Relaxed structures: amorphous Al69Ge20Zr11 oxide

A learned potential made each cell by melting and quenching, and DFT then relaxed it at 0 K.

A cell of the glass, with its volume free (Al26Ge8O63Zr4), relaxed in r2SCAN+rVV10:
101
Lattice="10.4876 0 0 0 10.4876 0 0 0 10.4876" pbc="T T T"
O 8.023 0.291 0.158
O 2.704 4.1 0.289
Al 2.563 6.109 0.514
Al 4.613 0.712 0.608
Al 5.999 3.674 0.684
Ge 1.72 9.458 0.725
Al 8.793 1.818 0.815
O 5.683 8.224 0.832
O 2.621 7.964 0.904
O 7.592 3.084 1.102
O 10.386 7.983 1.166
O 6.603 5.426 1.327
Al 8.372 4.686 1.574
Al 7.124 7.242 1.629
O 3.919 6.194 1.733
O 5.947 0.489 1.801
Al 3.278 3.17 1.778
Al 4.25 7.963 1.85
Al 7.594 10.382 1.857
O 3.632 1.475 2.021
O 4.889 3.817 2.1
O 1.291 10.045 2.323
O 8.626 6.312 2.374
O 8.722 1.142 2.487
O 9.623 3.755 2.482
O 7.704 8.756 2.542
Ge 10.226 7.055 2.641
O 3.959 9.506 2.649
Al 5.233 5.46 2.74
O 0.955 5.809 2.725
O 2.103 3.364 3.125
O 5.884 7.193 3.115
Al 0.567 4.254 3.422
Zr 4.878 0.836 3.577
Ge 2.384 9.561 3.646
O 7.123 4.148 3.8
Zr 8.491 2.722 3.97
O 2.611 7.857 3.987
Ge 6.9 8.343 4.181
O 6.711 1.609 4.293
O 10.181 7.658 4.25
O 4.617 5.201 4.42
O 5.914 9.74 4.617
O 3.191 0.253 4.743
O 4.445 2.617 4.715
O 8.404 9.764 4.749
Al 2.813 3.201 4.778
O 10.207 3.723 4.929
Al 5.736 3.877 4.902
O 0.956 10.005 4.964
Ge 9.96 9.093 5.172
O 2.063 4.699 5.385
Zr 3.021 6.529 5.391
Al 7.212 0.387 5.477
O 7.359 7.416 5.547
O 8.64 1.589 5.853
O 1.853 2.287 5.972
Al 2.06 0.506 6.168
Al 0.792 3.778 6.423
O 6.533 3.846 6.457
O 4.522 6.877 6.703
O 1.815 7.231 6.747
O 9.614 8.58 6.808
O 6.478 0.286 7.059
Al 8.064 7.64 7.14
O 0.935 0.129 7.495
O 3.299 0.092 7.533
Ge 9.057 1.79 7.53
O 10.221 3.012 7.741
Al 4.953 0.403 7.872
O 1.092 4.883 7.868
O 8.269 6.148 7.948
O 4.806 2.157 8.039
Ge 6.204 3.255 8.016
O 4.253 4.463 8.248
O 9.093 0.214 8.287
Ge 4.403 6.202 8.271
Al 1.351 6.593 8.301
Al 10.372 9.41 8.287
O 7.398 8.804 8.38
O 7.561 2.101 8.506
Al 7.4 0.112 8.87
Al 2.077 0.503 8.891
O 0.075 7.715 8.924
O 2.142 2.295 9.047
O 5.819 6.719 9.148
Al 3.682 3.114 9.246
O 2.972 6.625 9.223
Al 7.493 5.777 9.431
O 6.502 4.251 9.467
O 5.616 10.284 9.476
Zr 0.678 3.801 9.632
Al 6.367 8.317 9.719
O 0.776 10.025 9.84
O 0.899 5.82 10.336
Al 9.811 6.881 10.321
O 8.998 5.171 10.393
O 3.094 10.478 10.386
O 4.821 2.441 10.478
O 10.172 2.392 10.484
O 7.908 7.384 10.453

A cell of the glass, with its volume free (Al26Ge7O61Zr4), relaxed in r2SCAN+rVV10:
98
Lattice="10.3996 0 0 0 10.3996 0 0 0 10.3996" pbc="T T T"
Zr 2.535 5.618 0.112
O 9.635 6.892 0.169
O 7.96 9.049 0.236
O 6.591 7.121 0.479
Ge 5.575 5.705 0.567
O 7.804 2.001 0.711
Al 0.547 8.054 0.675
Ge 4.439 10.206 0.698
Al 7.542 0.263 0.753
Ge 3.252 2.248 0.945
O 6.265 4.196 0.944
O 1.385 1.959 1.006
O 0.88 4.84 1.033
Al 9.493 5.111 1.101
O 2.001 7.247 1.285
Al 8.294 7.659 1.339
O 4.161 5.992 1.557
O 4.461 1.314 1.793
Al 0.943 3.359 2.028
O 9.99 8.76 1.981
O 9.541 3.503 2.09
O 2.936 3.592 2.104
O 4.451 9.104 2.054
O 8.477 6.046 2.193
Al 8.423 2.141 2.444
O 7.739 0.282 2.494
Zr 3.574 7.547 2.845
O 7.513 8.016 3.051
O 1.736 10.345 3.226
Al 0.065 9.861 3.265
O 9.818 1.235 3.392
O 7.041 2.607 3.362
O 1.325 3.123 3.801
Al 3.201 3.647 3.843
Al 8.253 6.54 3.906
Ge 7.607 9.569 3.87
O 2.026 7.716 4.128
O 4.862 4.359 4.343
O 2.672 5.266 4.337
Al 2.827 0.571 4.387
Ge 6.519 3.785 4.426
O 4.779 7.142 4.39
O 9.907 6.098 4.458
O 9.264 9.433 4.604
Ge 0.219 2.119 4.701
O 3.719 2.097 4.708
O 7.69 5.027 4.72
Al 1.247 6.264 4.888
O 6.465 10.08 5.01
O 3.629 9.609 5.182
Al 4.109 5.843 5.343
O 1.437 1.107 5.593
O 9.442 3.006 5.58
O 7.817 7.387 5.631
Al 9.49 4.811 5.736
Al 2.487 8.37 5.855
O 6.356 2.961 6.043
O 0.737 8.117 6.043
Al 5.177 9.784 6.143
Al 4.677 2.278 6.252
O 0.782 5.141 6.253
O 2.83 6.697 6.457
Zr 9.334 8.393 6.641
O 5.367 5.622 6.676
Al 6.489 6.986 6.727
O 4.815 0.801 7.045
Al 1.442 0.422 7.223
O 5.568 8.423 7.209
Al 7.583 3.264 7.315
O 3.833 3.467 7.331
O 8.536 4.749 7.26
O 10.172 10.314 7.286
O 2.463 9.414 7.469
Al 1.364 6.116 7.646
O 10.028 6.852 7.898
O 7.947 9.51 8.049
Al 5.024 4.618 8.104
O 8.259 1.985 8.212
O 7.318 6.876 8.327
Ge 8.995 0.473 8.489
O 1.557 1.65 8.473
Al 2.485 3.169 8.507
O 6.421 3.691 8.635
O 1.68 4.691 8.704
Al 8.778 5.894 8.724
O 2.118 7.037 9.044
Al 2.686 8.691 9.075
Zr 6.374 8.552 9.281
O 4.603 5.689 9.434
O 4.302 8.758 9.78
O 9.779 0.628 10.023
O 3.403 3.387 10.003
O 8.643 4.609 9.982
O 1.306 9.316 10.047
Al 1.178 0.72 10.138
O 3.105 0.66 10.225
Al 7.324 3.411 10.183
O 6.01 0.087 10.277

A cell of the glass, with its volume free (Al26Ge8O63Zr4), relaxed in r2SCAN+rVV10:
101
Lattice="10.4635 0 0 0 10.4635 0 0 0 10.4635" pbc="T T T"
O 8.708 3.872 0.003
O 3.424 4.015 0.135
O 6.303 7.539 0.143
O 1.481 2.244 0.441
O 6.355 4.713 0.434
O 9.095 6.452 0.592
Al 3.246 2.299 0.91
Ge 7.951 5.177 1.031
Al 2.275 5.277 1.032
O 9.145 1.166 1.113
Al 7.968 2.536 1.053
Al 4.819 4.468 1.102
O 1.261 6.81 1.122
Zr 0.846 0.462 1.246
Zr 8.274 8.316 1.223
O 4.246 9.126 1.207
O 4.075 6.117 1.359
Ge 5.039 7.619 1.429
O 10.143 9.032 1.361
O 4.713 2.879 1.889
O 2.744 1.133 2.143
O 8.142 3.958 2.335
O 7.281 6.515 2.256
O 7.062 1.77 2.52
O 2.218 4.389 2.51
Ge 0.905 7.904 2.479
O 1.797 9.436 2.474
O 7.458 9.433 2.735
O 0.135 0.986 3.237
Al 5.369 1.881 3.181
O 5.26 7.941 3.227
Al 3.132 10.337 3.259
Zr 8.564 0.588 3.423
O 9.909 7.428 3.368
O 4.869 0.219 3.566
O 2.256 7.342 3.627
Al 7.56 3.483 3.92
Ge 6.821 6.392 3.943
O 5.212 5.653 4.032
Ge 2.151 4.091 4.204
Al 6.104 9.361 4.195
O 5.932 3.046 4.401
O 8.696 2.377 4.598
O 3.428 2.913 4.581
Zr 3.775 7.164 4.71
O 0.556 4.087 4.776
O 7.404 7.82 4.773
Al 9.224 8.062 4.841
Al 0.578 0.42 4.852
O 7.619 5.067 4.858
O 9.675 9.764 4.877
O 2.231 10.225 4.894
Al 4.675 4.167 5.014
O 7.223 0.036 5.091
O 3.137 5.285 5.179
O 4.889 8.919 5.596
Al 9.909 3.133 5.66
O 0.273 1.619 6.124
O 9.736 7.377 6.337
O 5.463 4.736 6.522
Al 2.494 9.618 6.534
O 2.824 7.819 6.615
O 8.947 4.107 6.749
Al 7.269 4.838 6.74
Al 7.566 10.405 6.834
O 3.642 0.257 7.27
Al 5.173 9.778 7.26
O 6.17 0.88 7.477
O 6.795 8.916 7.529
O 1.048 9.902 7.486
O 2.754 4.988 7.827
O 7.364 6.444 7.829
O 8.834 0.561 7.865
Al 0.271 1.154 7.887
Ge 9.079 6.998 7.856
Al 4.486 4.653 8.007
Ge 2.872 6.71 8.022
O 7.15 3.764 8.228
O 1.882 2.133 8.282
O 4.679 2.934 8.342
Al 3.502 1.62 8.385
Al 6.327 2.27 8.544
O 4.67 6.44 8.501
Al 8.915 3.966 8.635
O 9.771 5.576 8.642
O 10.087 2.686 8.713
Al 6.044 7.711 8.765
O 4.667 8.989 8.847
O 1.623 7.358 9.029
O 9.776 8.036 9.143
Al 0.804 9.096 9.081
Al 1.131 3.225 9.504
O 10.421 0.24 9.627
Ge 8.631 0.499 9.764
O 3.955 1.125 10.05
O 7.256 1.728 9.978
Al 0.205 6.379 10.046
O 1.084 4.831 10.222
O 7.775 9.532 10.206
O 2.03 9.704 10.205
Al 3.765 9.814 10.163

A cell of the glass, with its volume free (Al26Ge7O63Zr5), relaxed in r2SCAN+rVV10:
101
Lattice="10.3702 0 0 0 10.3702 0 0 0 10.3702" pbc="T T T"
O 6.614 6.916 0.14
O 9.444 7.819 0.122
O 1.767 6.122 0.181
O 7.219 1.32 0.505
O 5.133 10.345 0.53
Al 3.403 6.125 0.613
Al 3.119 1.275 0.824
O 9.602 5.036 0.782
Al 0.235 6.546 0.756
O 9.676 0.068 0.89
O 6.451 4.473 0.896
O 3.946 7.834 0.892
O 4.613 2.356 1.159
O 7.638 8.914 1.284
Al 10.196 1.704 1.465
Al 6.539 0.015 1.642
O 1.586 1.714 1.648
Ge 9.457 8.84 1.759
Al 5.092 3.879 1.897
O 3.814 5.113 2.037
Al 6.634 7.352 1.994
Zr 7.987 4.603 2.232
O 0.423 7.695 2.156
O 9.227 2.967 2.254
O 3.195 10.362 2.259
O 8.234 6.617 2.504
O 5.789 8.803 2.656
Al 4.051 8.972 2.905
O 5.802 6.176 3.033
Al 1.78 0.657 3.187
O 6.229 3.512 3.218
O 6.668 0.726 3.274
O 10.338 1.14 3.433
O 3.199 7.467 3.387
O 8.932 9.065 3.473
Ge 4.203 5.977 3.754
Al 9.699 2.779 3.94
O 1.237 9.483 3.955
O 8.823 4.644 4.162
Al 1.63 7.804 4.212
Al 6.565 2.186 4.293
O 0.772 6.265 4.404
O 3.251 4.709 4.497
Zr 9.017 6.817 4.535
O 2.603 1.402 4.622
O 4.459 9.51 4.631
Zr 6.765 9.412 4.659
Al 9.974 9.981 4.695
O 8.239 2.412 4.907
O 0.73 3.389 4.93
O 7.263 7.549 4.953
Al 1.642 4.911 5.115
Al 3.98 0.657 5.431
O 5.413 1.702 5.605
O 4.776 6.5 5.569
O 8.33 10.365 5.585
Al 1.444 2.013 5.841
O 9.923 8.394 5.763
Al 8.401 3.981 5.916
O 2.33 7.864 5.885
O 0.182 0.829 5.974
O 6.645 3.967 6.253
O 8.831 5.685 6.351
Al 5.33 5.153 6.581
O 6.07 9.367 6.561
Zr 4.275 8.288 6.721
Ge 8.913 1.236 6.827
O 1.829 5.282 6.854
O 3.408 10.265 6.934
O 9.269 2.962 7.145
O 4.342 3.865 7.237
O 2.295 2.255 7.313
Al 5.83 2.634 7.354
Ge 1.781 6.985 7.35
Al 9.675 8.724 7.499
O 7.248 1.338 7.63
Al 7.911 6.078 7.742
O 6.155 5.964 7.943
O 8.253 7.743 8.133
Al 6.223 10.227 8.078
O 9.493 0.063 8.192
O 3.296 7.247 8.19
O 0.529 7.729 8.227
Al 3.142 1.024 8.345
O 5.012 1.192 8.5
Zr 2.734 4.018 8.594
O 5.1 8.851 8.651
O 0.781 4.225 8.943
O 6.115 3.303 9.05
O 8.218 4.913 9.008
O 7.408 9.752 9.335
Ge 9.608 4.004 9.607
Al 6.065 5.031 9.571
O 2.955 2.325 9.665
Al 8.618 0.714 9.791
O 4.216 5.117 9.766
O 2.825 10.258 9.788
Ge 7.769 8.1 9.864
Al 5.708 1.951 10.124
O 9.573 2.276 10.109
Ge 4.14 9.099 10.084

A cell of the glass, with its volume free (Al26Ge8O63Zr4), relaxed in r2SCAN+rVV10:
101
Lattice="10.4338 0 0 0 10.4338 0 0 0 10.4338" pbc="T T T"
O 4.607 1.511 0.101
Al 1.061 1.429 0.233
Ge 6.55 1.288 0.33
Al 0.106 4.633 0.287
Zr 1.722 8.889 0.295
O 7.887 10.3 0.261
Zr 6.248 8.678 0.54
Al 7.632 4.185 0.649
O 5.958 4.973 0.69
O 3.975 8.878 0.834
O 10.163 8.55 0.891
O 2.25 0.296 0.979
O 9.314 3.688 1.021
O 1.261 3.015 1.131
O 7.059 2.622 1.218
Al 4.003 0.291 1.347
O 1.26 5.462 1.307
O 10.044 1.082 1.39
Al 2.621 4.295 1.449
Al 8.956 6.997 1.394
O 5.82 0.043 1.472
Ge 9.16 9.934 1.468
O 5.613 7.36 1.948
O 7.901 8.368 1.95
O 7.83 5.529 2.106
O 3.676 5.743 2.077
O 2.056 7.963 2.121
Al 10.272 2.734 2.242
Al 3.83 7.554 2.171
Al 6.003 5.668 2.291
Al 1.137 6.573 2.659
O 9.876 6.718 2.872
O 3.797 0.746 3.047
O 3.042 3.551 3.047
O 9.316 9.799 3.287
O 0.965 1.626 3.552
O 9.986 3.845 3.574
Ge 2.736 1.945 3.702
O 5.424 4.837 3.76
Al 8.879 5.419 3.78
Al 3.614 5.253 3.883
Al 8.037 8.474 3.875
O 1.85 5.881 4.045
O 4.042 7.349 4.01
O 6.116 1.949 4.156
O 6.339 9.178 4.245
Al 0.109 0.223 4.317
O 7.823 6.806 4.456
Al 6.279 3.571 4.713
O 7.885 4.187 4.723
Al 5.705 0.441 4.774
Ge 4.954 8.311 5.101
O 1.362 9.893 5.22
O 9.298 1.068 5.285
O 3.178 1.98 5.425
O 4.282 9.936 5.408
O 3.258 4.726 5.535
O 9.938 5.737 5.463
Zr 9.432 3.173 5.57
O 8.721 8.752 5.608
Al 1.415 5.333 5.658
Al 8.703 6.955 6.099
Al 8.339 10.344 6.254
O 6.612 0.276 6.381
Al 3.936 3.358 6.352
O 5.7 3.472 6.407
O 0.753 3.829 6.536
Zr 2.623 0.112 6.58
O 4.886 7.575 6.701
O 8.3 2.914 7.089
O 1.961 6.41 7.053
O 0.946 1.319 7.199
O 7.395 6.668 7.341
O 4.272 1.224 7.819
O 2.999 3.516 7.818
O 2.863 9.061 7.813
O 9.705 6.83 7.897
Al 3.322 7.375 7.879
O 8.856 10.234 7.888
Al 5.824 0.356 7.981
Ge 1.259 3.026 8.117
Al 6.874 3.28 8.054
Al 6.068 7.515 8.182
Ge 10.152 0.73 8.407
Ge 0.836 6.327 8.436
O 5.823 9.219 8.804
O 6.766 1.538 8.945
O 5.313 3.647 8.87
Al 8.302 6.176 8.922
O 4.617 6.566 8.908
O 0.818 4.647 9.065
O 10.23 2.32 9.193
Ge 3.884 2.533 9.209
O 7.732 4.487 9.212
O 2.185 1.967 9.378
O 1.956 7.263 9.419
O 0.606 10.296 9.632
Al 4.826 5.041 9.835
O 7.159 7.281 9.769
O 3.448 4.082 10.36
O 9.478 6.103 10.372

A cell of the glass, with its volume free (Al26Ge7O61Zr4), relaxed in r2SCAN+rVV10:
98
Lattice="10.408 0 0 0 10.408 0 0 0 10.408" pbc="T T T"
Al 9.357 3.994 0.081
Al 7.612 1.303 0.209
O 1.135 2.857 0.195
Al 5.954 3.779 0.189
O 9.176 2.044 0.47
O 7.511 10.015 0.613
O 3.454 0.881 0.781
O 4.171 3.394 0.846
O 6.571 7.715 0.781
O 3.382 8.38 0.807
O 0.697 0.064 0.904
O 6.285 2.108 0.98
Al 5.719 6.23 1.272
O 9.305 7.703 1.403
Al 4.62 1.865 1.595
O 9.084 4.259 1.764
O 6.407 4.749 1.83
Ge 6.99 8.996 1.942
O 4.844 6.931 2.536
Al 3.783 8.444 2.543
O 5.417 9.643 2.522
Al 1.117 0.197 2.612
Al 7.882 4.7 2.847
O 2.491 9.612 3.021
Al 9.251 7.592 3.118
O 1.426 1.79 3.286
O 4.675 1.849 3.36
O 8.023 8.958 3.371
O 8.257 6.235 3.737
O 0.462 4.278 3.778
O 10.404 9.788 3.759
Al 5.501 0.381 3.914
O 4.062 4.565 4.03
Al 4.43 6.214 4.133
O 0.322 7.254 4.072
O 3.315 7.605 4.134
O 9.174 1.837 4.26
Ge 0.331 2.614 4.319
O 7.097 0.772 4.442
Al 8.85 0.042 4.453
O 7.518 4.02 4.479
Al 4.332 3.044 4.693
Ge 0.513 5.668 4.806
Zr 1.886 8.805 4.878
O 4.497 9.958 4.973
Al 7.38 2.41 5.205
O 5.783 6.417 5.263
Al 7.711 5.56 5.5
O 2.065 5.825 5.545
O 1.854 0.228 5.815
O 5.634 2.669 5.863
O 9.627 5.303 6.03
O 3.112 2.979 6.078
O 0.551 2.748 6.156
O 9.046 10.046 6.215
O 7.891 7.276 6.3
Al 6.139 7.505 6.538
O 0.801 8.27 6.617
O 8.226 2.266 6.743
Al 2.629 4.631 6.65
Ge 4.498 9.9 6.69
O 3.304 8.617 6.758
O 6.098 9.207 7.072
Al 10.158 4.002 7.19
Zr 1.948 1.418 7.262
O 7.355 4.84 7.267
Zr 9.342 8.195 7.307
O 4.116 1.01 7.395
Al 4.613 2.877 7.482
O 4.137 4.805 7.507
Al 8.774 0.759 7.663
O 1.247 4.763 7.791
Al 1.967 8.405 7.995
Al 7.575 3.179 8.23
O 5.738 6.982 8.216
O 0.111 1.033 8.461
O 9.405 3.512 8.649
O 2.746 6.99 8.617
O 8.51 9.529 8.555
O 3.03 2.663 8.653
O 5.777 3.159 8.787
Al 7.005 5.708 8.786
Al 4.139 5.957 8.846
O 7.615 1.403 8.895
O 2.28 9.934 8.892
O 0.36 7.637 8.968
O 8.176 7.057 9.119
Al 1.358 5.923 9.167
Zr 6.721 8.825 9.256
O 5.037 9.73 9.502
O 7.581 4.343 9.882
O 2.748 5.13 10.006
O 5.399 5.545 10.068
Ge 0.257 1.334 10.248
Ge 2.754 3.401 10.2
O 10.358 5.494 10.175
Al 9.601 7.077 10.259
Ge 3.432 9.823 10.253
